Relaxed crystal structures

Ge2OsS2 (P21/c), relaxed in r2SCAN:
{"group": "P2_1/c", "cell": {"a": 4.924, "b": 4.927, "c": 7.204, "beta": 99.54}, "sites": [["Os", "2a", 0, 0, 0], ["S", "4e", 0.2123, 0.1867, 0.7469], ["Ge", "4e", 0.369, 0.6648, 0.0761]]}

Pt2Ge3Ir2S5 (P1), relaxed in r2SCAN:
{"group": "P1", "cell": {"a": 5.824, "b": 5.819, "c": 5.85, "alpha": 88.68, "beta": 88.4, "gamma": 88.17}, "sites": [["Pt", "1a", 0, 0, 0], ["Pt", "1a", 0.5026, 0.4991, 0.0064], ["Ir", "1a", 0.5068, 0.0062, 0.5003], ["Ir", "1a", 0.0067, 0.4992, 0.5033], ["Ge", "1a", 0.8954, 0.3849, 0.124], ["Ge", "1a", 0.385, 0.1124, 0.886], ["Ge", "1a", 0.1234, 0.8862, 0.3858], ["S", "1a", 0.1125, 0.6125, 0.8803], ["S", "1a", 0.6182, 0.8889, 0.1199], ["S", "1a", 0.8855, 0.1167, 0.6135], ["S", "1a", 0.3804, 0.3738, 0.3897], ["S", "1a", 0.6255, 0.6217, 0.6116]]}

GeIrS (P21), relaxed in r2SCAN:
{"group": "P2_1", "cell": {"a": 5.983, "b": 5.958, "c": 6.076, "beta": 113.24}, "sites": [["Ir", "2a", 0.2841, 0, 0.0361], ["Ir", "2a", 0.737, -0.0006, 0.4496], ["S", "2a", 0.3367, 0.3782, 0.9388], ["Ge", "2a", 0.1525, 0.6306, 0.123], ["Ge", "2a", 0.6597, 0.6351, 0.5677], ["S", "2a", 0.8475, 0.3863, 0.3756]]}

PtGeS (R3), relaxed in r2SCAN:
{"group": "R3", "cell": {"a": 8.347, "c": 10.211}, "sites": [["Pt", "3a", 0, 0, 0], ["Pt", "9b", 0.1683, 0.3327, 0.3348], ["Ge", "3a", 0, 0, 0.3852], ["S", "3a", 0, 0, 0.6128], ["Ge", "9b", 0.4258, 0.3473, 0.4635], ["S", "9b", 0.5766, 0.6517, 0.5381]]}
